Relaxed structures: Si0.09375Ge0.90625/Si0.875Sn0.125 on Si0.25Ge0.75(001)

Each layer is strained to the substrate's lattice, and an alloy is one quasirandom cell.

A superlattice of the two layers (Ge42Si49Sn5), relaxed in r2SCAN:
96
Lattice="7.9139 0 0 0 7.9139 0 0 0 33.579" pbc="T T T"
Ge 7.898 3.95 0.626
Si 0.006 0.009 0.665
Ge 3.971 4.08 0.718
Ge 3.941 7.801 0.758
Ge 5.978 0.007 2.113
Ge 1.956 3.98 2.08
Ge 5.957 3.957 2.124
Si 1.93 7.897 2.068
Ge 1.977 1.952 3.459
Si 5.934 1.979 3.494
Ge 5.97 5.941 3.545
Ge 1.937 5.968 3.503
Ge 3.977 1.973 4.89
Ge 7.891 1.977 4.892
Ge 3.946 5.944 4.914
Ge 0.006 5.94 4.981
Ge 3.959 0.007 6.346
Ge 3.955 3.953 6.343
Ge 7.911 0.021 6.365
Ge 0.001 3.938 6.361
Ge 1.983 0.01 7.781
Ge 5.932 0.005 7.786
Ge 1.978 3.947 7.787
Ge 5.936 3.952 7.793
Ge 1.978 1.975 9.22
Ge 5.938 1.969 9.227
Ge 1.975 5.939 9.212
Ge 5.941 5.944 9.221
Ge 3.952 1.972 10.639
Ge 3.957 5.938 10.646
Ge 0.007 1.947 10.664
Ge 0.003 5.964 10.669
Si 0.026 0.003 12.083
Ge 3.931 0.006 12.081
Ge 3.961 3.946 12.062
Ge 7.913 3.95 12.068
Si 1.956 0.001 13.458
Ge 5.961 0.031 13.465
Ge 1.984 3.95 13.487
Ge 5.933 3.922 13.502
Ge 1.973 1.94 14.886
Si 5.943 1.963 14.895
Ge 5.927 5.946 14.869
Ge 1.986 5.967 14.868
Ge 3.989 1.957 16.301
Ge 7.884 1.963 16.317
Ge 3.965 5.948 16.323
Ge 7.906 5.941 16.274
Si 7.9 3.983 17.649
Si 3.972 0 17.72
Si 3.975 3.947 17.675
Si 7.905 7.876 17.682
Si 1.965 3.974 18.946
Si 5.955 3.968 19.028
Si 1.963 7.883 19.008
Si 5.957 7.889 19.049
Si 1.862 2.002 20.224
Si 6.057 1.975 20.334
Si 1.99 5.894 20.358
Si 5.929 5.924 20.422
Si 0.06 1.996 21.714
Sn 3.906 1.993 21.722
Si 0.032 5.906 21.706
Si 3.93 5.896 21.772
Si 0.143 7.895 22.992
Si 0.036 3.968 23.098
Si 3.805 7.801 23.14
Si 3.939 4.04 23.246
Sn 5.973 0.066 24.445
Si 5.984 3.905 24.45
Si 1.928 7.87 24.548
Si 1.943 3.991 24.556
Si 1.866 1.979 25.832
Si 6.064 2.109 25.927
Si 1.95 5.928 25.976
Sn 5.938 5.831 26.091
Si 0.035 2.013 27.337
Sn 3.938 2.008 27.346
Si 0.14 5.925 27.456
Si 3.802 5.917 27.478
Si 0.027 0.007 28.702
Si 0.055 3.969 28.753
Si 3.928 7.83 28.835
Si 3.904 4.05 28.897
Si 5.982 4 30.101
Si 1.935 7.911 30.131
Si 5.976 7.879 30.07
Si 1.93 3.971 30.198
Si 1.856 1.965 31.435
Si 6.054 1.969 31.357
Si 1.942 5.958 31.527
Si 5.971 5.955 31.495
Si 7.895 1.943 32.837
Sn 3.973 1.97 32.829
Si 3.964 5.955 32.824
Si 7.904 5.975 32.884
